Relaxed surfaces of FePGe16Si6O48 (P1)

Miller indices refer to the conventional cell with roughly a = 9.9 Å, b = 9.9 Å, c = 11.2 Å, alpha = 90.0°, beta = 90.0°, gamma = 120.0°. A slab's termination, or an adsorbate's site, needn't be the most stable one. Unless it was free, the lattice is the bulk crystal's, which may come from another functional.

A (-111) slab (2 Fe, 32 Ge, 96 O, 2 P and 12 Si atoms, net moment 10 μB), relaxed in r2SCAN with the first 64 atoms held:
144
Lattice="9.9596 0 0 -4.8309 14.1245 0 0 0 27.1615" pbc="T T F"
P 3.848 1.794 11.318
O -4.092 12.699 11.301
O 0.879 12.903 11.313
Si 8.787 1.862 11.462
O 3.275 5.613 11.468
O -1.652 5.814 11.511
Ge 6.391 8.732 11.485
Ge 1.41 8.804 11.452
O 3.058 0.546 11.559
O 7.881 0.515 11.7
O 5.302 1.602 11.821
Si 2.306 4.361 11.786
O 5.528 7.235 11.762
O 0.464 7.377 11.818
Ge -0.126 11.549 11.796
O 0.319 1.577 11.927
Ge 7.22 4.509 11.899
O -1.919 8.444 11.947
Ge 4.871 11.435 11.891
O 3.028 8.47 11.991
O 3.277 3.029 12.059
Fe 1.308 0.058 12.232
Ge 6.289 0.139 12.215
O 8.136 3.093 12.299
Ge 3.895 6.998 12.322
Si -1.064 7.109 12.283
O 0.838 10.198 12.335
O 5.79 10.042 12.447
O 1.414 4.588 13.104
O -1.171 11.991 13.114
O 6.195 4.83 13.268
O 3.897 11.863 13.276
O -1.129 6.78 13.886
O 1.321 13.921 13.91
O 3.753 6.626 14.021
O -3.552 13.753 14.016
Ge 1.43 4.295 14.821
O 5.849 8.324 14.805
O 0.93 8.466 14.766
Ge -1.065 11.525 14.796
O 3.166 1.211 14.864
O 8.27 1.382 14.857
Ge 6.346 4.31 14.936
Si 3.981 11.496 14.85
O -1.9 10.012 15.076
O 5.493 2.8 15.16
O 0.421 2.931 15.169
Ge -0.044 7.102 15.188
O 3.125 10.148 15.178
Ge 7.244 0.038 15.256
O 0.591 11.301 15.286
Si -2.644 14.089 15.278
O 3.04 4.019 15.391
O 8.005 4.01 15.361
Ge 4.807 7.029 15.351
O 5.489 11.178 15.364
Ge 6.428 9.74 15.631
Ge 3.873 2.52 15.748
Si 8.861 2.658 15.658
O 0.895 5.73 15.658
Ge 1.49 9.858 15.661
O -1.72 12.816 15.743
O 3.38 12.77 15.657
O 5.773 5.665 15.866
O 6.105 8.414 7.088
O 8.216 1.211 7.339
O 5.091 0.405 7.368
O 2.519 7.474 7.468
O 0.547 3.038 7.953
O 5.758 3.155 7.968
O 5.287 5.885 8.098
O 3.301 9.902 8.122
O -1.799 10.343 8.059
O 2.861 12.698 8.178
O 2.842 4.751 8.341
Ge 3.618 6.32 8.289
Ge -2.917 8.98 8.305
Ge 1.281 13.38 8.32
Ge 9.339 1.731 8.428
O 7.84 5.014 8.471
O 5.384 11.773 8.522
O 0.296 11.945 8.477
Ge 5.266 1.647 8.617
Si 2.671 8.551 8.724
Ge 6.169 4.595 8.83
O 0.331 5.856 8.804
Si -1.193 6.24 8.81
Ge 1.238 4.308 8.859
Ge 3.718 11.375 8.891
O -1.649 7.709 8.955
Si -1.182 11.505 8.957
O -2.09 12.879 9.024
O 0.585 0.559 9.211
Ge -3.771 13.066 9.318
O 6.231 0.535 9.578
O 3.655 7.54 9.593
O 1.425 8.977 9.7
O 3.927 2.118 9.791
O 8.681 2.399 9.942
O 6.27 9.36 9.882
O -1.106 10.987 10.501
O 1.331 4.008 10.57
O 6.099 4.338 10.558
O 3.646 11.198 10.648
O -1.123 7.453 16.533
O 1.334 0.255 16.632
O 6.246 0.422 16.62
O 3.757 7.442 16.688
O 8.942 2.375 17.285
O 1.383 9.31 17.264
O 3.97 1.891 17.36
O 6.432 9.505 17.37
O 1.713 3.312 17.488
O -1.093 10.58 17.493
Fe 6.237 5.595 18.083
P -0.991 7.026 18.069
O 5.863 3.832 18.167
O -1.902 5.78 18.19
Ge 0.381 2.507 18.349
Si 3.631 7.154 18.325
Si -2.212 9.7 18.325
Ge -3.287 13.76 18.273
Ge 1.346 14.116 18.312
O 5.422 12.464 18.406
Si 3.862 12.405 18.521
O 2.827 5.767 18.568
O 0.374 6.844 18.555
O 3.208 11.002 18.624
O 0.704 12.555 18.569
Ge 4.751 2.642 18.739
O 3.078 13.761 18.69
O 5.17 6.873 18.77
O -1.775 8.188 18.773
O -1.771 13.188 18.834
Ge 1.898 9.738 18.854
Ge -0.743 11.584 18.942
Ge 2.175 4.235 18.954
O 0.814 0.988 19.13
O 2.967 8.375 19.181
O 5.669 1.274 19.375
O 3.505 3.339 19.749
O 0.601 3.741 19.66
O -2.181 10.647 19.658
O 0.568 10.347 19.766

A (-111) slab (2 Fe, 32 Ge, 96 O, 2 P and 12 Si atoms, net moment 10 μB), relaxed in r2SCAN with the first 64 atoms held:
144
Lattice="9.9596 0 0 -4.8309 14.1245 0 0 0 27.7637" pbc="T T F"
O 5.836 3.83 11.911
O 0.847 4.035 11.923
P -1.014 7.05 11.929
Si 3.924 7.117 12.072
O -1.588 10.869 12.078
O 3.445 11.07 12.122
Ge 1.528 13.988 12.095
Ge -3.452 14.06 12.063
O -1.805 5.802 12.17
O 3.018 5.771 12.31
Ge -0.158 2.68 12.406
O 0.44 6.857 12.431
Si -2.556 9.617 12.396
O 0.665 12.491 12.373
O 5.561 12.633 12.428
Ge 4.84 2.566 12.501
O 5.416 6.832 12.538
Ge 2.358 9.764 12.51
O -1.835 13.726 12.601
O 3.179 13.699 12.557
O -1.586 8.284 12.669
Fe 6.405 5.314 12.842
Ge 1.427 5.395 12.825
O 0.806 1.329 12.945
O 3.273 8.348 12.91
Ge -0.967 12.254 12.932
Si 4.034 12.364 12.893
O 5.758 1.173 13.057
O 8.758 3.122 13.724
O 6.511 9.844 13.714
O 3.866 2.994 13.886
O 1.332 10.086 13.878
O 1.289 5.052 14.52
O 3.968 12.035 14.496
O 6.376 4.884 14.626
O -1.109 11.882 14.631
Ge 8.863 2.656 15.406
Ge 6.528 9.551 15.432
O 0.987 13.579 15.415
O -3.932 13.722 15.376
Si 3.95 2.627 15.461
O -1.696 6.467 15.474
O 3.407 6.638 15.467
Ge 1.483 9.566 15.546
O 8.028 1.143 15.686
O 3.093 1.279 15.788
O 0.631 8.056 15.77
O 5.518 8.187 15.779
Ge 5.053 12.358 15.799
O 0.559 2.432 15.896
Si 7.284 5.221 15.888
Ge 2.382 5.293 15.866
O 5.458 2.309 15.974
O -1.823 9.275 16.002
O 3.143 9.265 15.971
Ge -0.056 12.284 15.961
Ge 6.397 0.871 16.241
Ge 1.459 0.989 16.271
O 3.348 3.901 16.267
Si 3.999 7.914 16.268
O 5.992 10.985 16.268
O 8.208 3.947 16.353
Ge -0.99 7.776 16.358
O 0.91 10.921 16.476
O 3.655 12.443 7.489
O 2.423 13.231 7.781
O 0.39 5.841 7.916
O 3.139 6.202 8.132
O -2.357 12.688 8.077
O 5.524 8.138 8.551
O 0.936 8.51 8.634
O 8.413 1.566 8.656
O 0.327 11.181 8.719
O 3.415 0.901 8.755
O 3.006 3.737 8.759
Ge 1.627 4.81 8.793
O -2.096 9.856 8.9
Ge -1.378 11.445 8.934
Si 3.971 11.667 8.939
O 0.443 3.391 9.034
O 5.431 11.006 9.037
Ge 4.385 6.852 9.086
Ge 7.697 0.08 9.238
O 5.473 2.744 9.207
O 2.956 10.442 9.181
Ge 0.418 6.994 9.254
Si -2.199 13.742 9.349
Ge 6.214 9.485 9.415
Ge 3.769 2.403 9.51
Si 8.983 2.847 9.5
Ge 1.329 9.973 9.48
O 7.888 4.088 9.555
O 5.583 5.682 9.787
Ge 6.213 4.116 9.928
O 3.867 12.941 9.967
O 1.407 5.892 10.216
O -1.328 12.669 10.249
O 1.426 0.172 10.308
O 6.386 0.351 10.397
O -0.957 7.376 10.403
O 3.792 7.625 10.544
O 8.91 2.215 11.017
O 6.414 9.304 11.154
O 1.203 9.612 11.193
O 3.644 2.255 11.262
O 3.947 12.678 17.14
O 6.404 5.512 17.223
O 1.333 5.702 17.166
O -1.112 12.688 17.314
O 1.362 0.438 17.883
O 4.099 7.631 17.894
O 6.469 0.588 17.984
O -1.117 7.22 17.989
O 6.522 9.072 18.037
O 8.872 1.729 18.08
P 3.947 12.222 18.628
O 0.726 9.052 18.723
Fe 1.192 10.729 18.696
O 3.073 11.019 18.821
Si 7.777 0.859 18.928
Ge 6.706 5.031 18.885
Ge 1.263 5.34 18.878
O 0.692 3.709 19.02
Ge 5.481 7.931 18.954
Si -1.207 12.5 18.976
O 3.252 2.234 19.115
Si 3.858 3.674 19.083
O 5.422 3.773 19.11
O 5.388 11.894 19.06
O 3.029 4.99 19.229
Ge 6.361 10.376 19.219
Ge 1.937 1.022 19.421
O -2.073 11.149 19.371
O 0.297 12.154 19.419
O 3.47 13.459 19.402
Ge -0.734 2.785 19.508
O 8.18 4.366 19.457
Ge -0.489 7.934 19.611
O 6.112 6.485 19.706
O -1.862 13.761 19.784
O 0.749 6.551 19.936
O 5.398 9.243 20.216
O 7.811 1.795 20.255
O 0.598 1.57 20.355

A (101) slab (2 Fe, 32 Ge, 96 O, 2 P and 12 Si atoms, net moment 10 μB), relaxed in r2SCAN with the first 64 atoms held:
144
Lattice="9.8854 0 0 -4.8992 14.1308 0 0 0 27.7455" pbc="T T F"
O 9.062 1.833 11.778
Ge -3.847 12.898 11.834
O 4.054 1.99 11.937
Ge -1.363 5.898 11.901
Ge 3.553 6.009 11.942
O 1.683 8.883 11.887
O 6.736 9.026 11.931
Si 1.051 13.02 11.974
O 1.852 0.282 12.213
O -0.461 7.341 12.234
O 6.781 0.266 12.292
Ge 0.22 3.148 12.254
O 4.413 7.485 12.315
Si -2.229 10.306 12.328
Fe 2.699 10.345 12.332
Ge 5.1 3.287 12.444
O 1.892 6.247 12.361
O 4.395 13.133 12.356
O -0.501 13.308 12.36
O 6.892 6.184 12.455
Ge 8.449 0.492 12.708
O -0.761 4.501 12.74
Si 1.081 7.639 12.673
O -3.164 11.575 12.733
Ge 3.471 0.58 12.776
Ge 6.07 7.684 12.801
O 1.615 11.764 12.766
O 4.149 4.675 12.89
O 1.283 2.788 13.586
O -1.29 9.972 13.604
O 6.083 2.894 13.812
O 3.764 10.115 13.934
O 1.186 7.969 14.275
O 8.65 0.905 14.396
O 3.578 0.861 14.493
O 6.178 8.099 14.502
O -0.796 6.221 15.144
Ge 1.103 3.193 15.279
Ge -1.279 10.29 15.307
Si 6.013 3.272 15.395
O 4.064 6.441 15.373
P 3.655 10.422 15.395
O 1.756 13.345 15.389
O -3.214 13.428 15.396
O 1.931 4.688 15.64
Ge 0.227 7.535 15.649
O -0.259 11.667 15.618
O -0.553 3.399 15.748
O 6.862 4.616 15.705
Si 2.648 0.564 15.783
Ge 7.612 0.629 15.764
O 4.484 3.575 15.848
Ge 5.118 7.743 15.825
O 2.207 10.739 15.844
O 4.47 11.686 15.788
O -2.882 10.607 15.919
O 1.749 1.854 16.179
O 6.57 1.959 16.172
Ge -1.362 4.906 16.157
Ge 3.545 4.996 16.213
O -0.734 8.9 16.18
O 4.126 9.2 16.226
Si 1.21 12.043 16.155
Ge -3.75 12.054 16.293
O 3.664 1.318 7.06
O 3.639 6.468 7.574
O 1.534 13.491 7.696
O 9.651 0.259 7.791
O 7.35 7.159 7.961
O 4.121 11.639 8.389
P 3.646 1.544 8.493
O -0.62 11.689 8.486
O 1.747 4.497 8.588
O 4.675 8.873 8.581
O 7.037 1.958 8.674
O 6.503 4.733 8.655
Ge 8.663 1.364 8.81
Ge 6.32 8.357 8.8
Ge 2.793 5.877 8.896
O -2.746 9.892 8.904
Ge 0.377 13.118 8.88
O -0.255 2.802 9.009
O 4.436 2.828 9.007
Ge 4.717 13.128 9.043
O 2.225 1.866 9.126
Si 7.176 6.079 9.214
O 2.177 9.813 9.267
O 4.166 0.331 9.373
Si 1.277 3.182 9.378
Ge 6.088 3.224 9.388
Ge 3.887 10.221 9.352
Ge -1.172 10.384 9.446
O -0.209 8.905 9.602
O 1.748 7.135 9.726
Si 1.329 8.636 9.899
O 8.57 0.052 10.025
O 6.225 7.123 10.091
O -3.805 12.665 10.093
O -1.426 5.688 10.163
O 3.764 5.446 10.324
O 1.11 12.636 10.409
O 1.306 3.533 10.975
O 6.242 3.482 11.127
O 4.039 10.477 11.074
O -1.274 10.78 11.141
O 3.569 0.036 17.02
O 1.335 7.292 16.978
O 8.752 0.422 17.096
O 5.89 7.451 17.332
O 1.189 12.45 17.702
O -1.173 5.422 17.778
O 1.321 3.711 18.01
O 3.51 5.194 17.975
O -3.783 12.289 18.035
O 3.531 11.046 18.137
Ge 3.684 0.366 18.716
O 4.557 1.907 18.722
Si 6.079 2.311 18.669
O 6.484 3.784 18.695
Ge 1.078 7.52 18.69
Ge -1.464 9.269 18.716
O -0.788 10.813 18.71
Ge 8.711 0.758 18.813
Si 2.249 4.747 18.908
Si 5.679 7.989 18.891
O -3.149 9.324 18.897
Fe 7.278 5.507 18.961
O -0.671 7.796 19.034
O 7.011 1.113 19.113
Ge 4.711 11.948 19.091
O 4.193 8.483 19.214
Ge 0.568 11.899 19.233
O 2.112 0.863 19.3
Ge 1.385 2.456 19.267
O 1.66 9.009 19.318
O -0.313 2.113 19.501
O 1.542 6.076 19.515
Ge 3.146 9.977 19.526
O -0.44 13.299 19.711
O 4.25 13.508 19.73
O 6.303 6.846 19.802
O 2.388 3.653 20.162
O 1.793 11.304 20.256
O 4.511 10.831 20.449

A (01-1) slab (2 Fe, 32 Ge, 96 O, 2 P and 12 Si atoms, net moment 10 μB), relaxed in r2SCAN with the first 64 atoms held:
144
Lattice="10.003 0 0 4.8963 14.1017 0 0 0 27.7253" pbc="T T F"
O 6.839 4.631 11.908
Ge 6.1 8.523 11.943
O 4.18 11.554 11.852
Ge 8.615 1.514 12.012
Si 11.081 8.585 12.04
O 9.18 11.691 11.973
Ge 3.629 1.628 12.111
O 1.632 4.557 12.215
O 7.005 9.983 12.186
O 9.584 2.917 12.4
O 4.519 3.106 12.373
Si 7.765 5.909 12.353
O 11.945 9.925 12.358
Ge 5.134 12.931 12.351
Ge 2.656 5.93 12.529
O 4.476 8.765 12.492
O 9.563 8.869 12.525
Ge 10.138 13.051 12.507
O 7.013 1.836 12.607
O 2.003 1.938 12.653
O 6.758 7.149 12.728
Ge 3.581 10.239 12.819
Ge 8.606 10.288 12.826
O 9.211 0.135 12.899
Si 11.072 3.226 12.921
Ge 6.174 3.349 12.868
O 11.665 7.311 12.853
O 4.204 0.261 13.024
O 8.692 5.593 13.602
O 6.194 12.52 13.67
O 3.72 5.624 13.858
O 11.142 12.65 13.867
O 6.3 3.817 14.548
O 3.73 10.719 14.49
O 8.64 10.685 14.522
O 11.052 3.502 14.569
O 4.306 2.065 15.31
O 9.385 1.929 15.443
Fe 8.606 5.963 15.401
O 11.705 9.031 15.407
O 6.805 9.073 15.412
Ge 6.15 12.955 15.355
Si 11.105 13.033 15.442
Ge 3.6 6.106 15.538
O 2.114 0.346 15.604
O 7.095 0.28 15.72
P 10.19 3.203 15.821
O 9.581 7.469 15.786
O 4.459 7.594 15.815
Si 7.728 10.34 15.819
Ge 5.247 3.432 15.879
Ge 12.691 10.387 15.851
O 14.526 13.205 15.941
O 9.6 13.346 15.944
O 6.902 6.232 16.046
O 11.952 6.405 15.965
Ge 3.728 0.67 16.174
O 9.296 4.341 16.204
Si 11.081 7.767 16.226
O 6.806 11.618 16.234
Ge 8.705 0.521 16.293
Ge 6.133 7.739 16.318
O 11.708 11.775 16.265
O 4.172 4.705 16.41
O 1.547 3.203 7.491
O 2.778 2.423 7.8
O 11.82 9.34 7.951
O 4.955 9.454 8.046
O 7.447 2.875 8.063
O 9.562 7.345 8.437
O 6.73 0.395 8.645
O 6.442 14.098 8.584
O 4.228 7.189 8.745
Fe 13.285 10.623 8.664
O 4.754 4.457 8.813
O 4.472 12.183 8.844
Si 11.182 3.975 8.93
O 7.199 5.637 8.905
Ge 10.586 8.718 8.937
Ge 6.447 4.066 8.979
O 9.687 4.55 8.989
O 9.428 12.868 9.082
Ge 2.289 1.438 9.235
O 2.135 5.259 9.181
Si 7.328 1.76 9.283
P 4.729 8.583 9.251
O 6.952 11.535 9.321
O 11.819 11.559 9.345
Ge 8.853 6.046 9.36
O 9.198 9.825 9.414
Ge 8.633 11.407 9.439
Si 5.838 12.783 9.364
Ge 3.767 5.691 9.531
Ge 11.154 13.092 9.535
O 1.324 2.723 9.98
O 3.676 9.326 10.084
O 6.328 2.725 10.177
O 5.985 8.289 10.164
O 8.575 1.328 10.261
O 3.56 1.128 10.419
O 11.133 8.153 10.497
O 5.962 13.367 10.909
O 8.706 6.329 11.077
O 3.836 6.051 11.236
O 11.171 13.569 11.229
O 1.208 2.869 16.938
O 8.752 10.069 17.04
O 6.294 3.125 17.229
O 3.808 10.154 17.153
O 3.634 0.912 17.92
O 8.758 1.152 17.885
O 11.092 8.032 17.871
O 6.262 8.357 17.945
O 8.743 6.394 17.967
O 6.216 13.705 18.034
Ge 3.844 4.981 18.549
O 4.3 6.579 18.531
Ge 1.165 3.3 18.676
O 2.145 4.742 18.741
Ge 8.585 10.414 18.729
O 11.754 13.479 18.785
Si 2.369 0.542 18.902
Si 6.282 3.286 18.865
Ge 9.746 7.553 18.894
Ge 3.838 10.343 18.896
Si 11.25 12.019 18.886
O 9.693 11.787 18.952
O 4.7 3.64 19.202
O 9.58 3.662 19.209
O 12.113 10.753 19.214
Ge 8.726 5.192 19.263
O 7.03 10.92 19.261
Ge 6.176 12.456 19.317
Ge 7.999 0.701 19.438
O 7.092 4.609 19.387
O 4.545 11.884 19.39
O 1.831 1.955 19.492
Ge 5.604 7.697 19.54
O 6.737 1.957 19.601
O 9.099 9.013 19.611
O 4.303 9.006 19.823
O 9.705 6.344 20.239
O 7.342 13.565 20.153
O 9.035 0.301 20.649
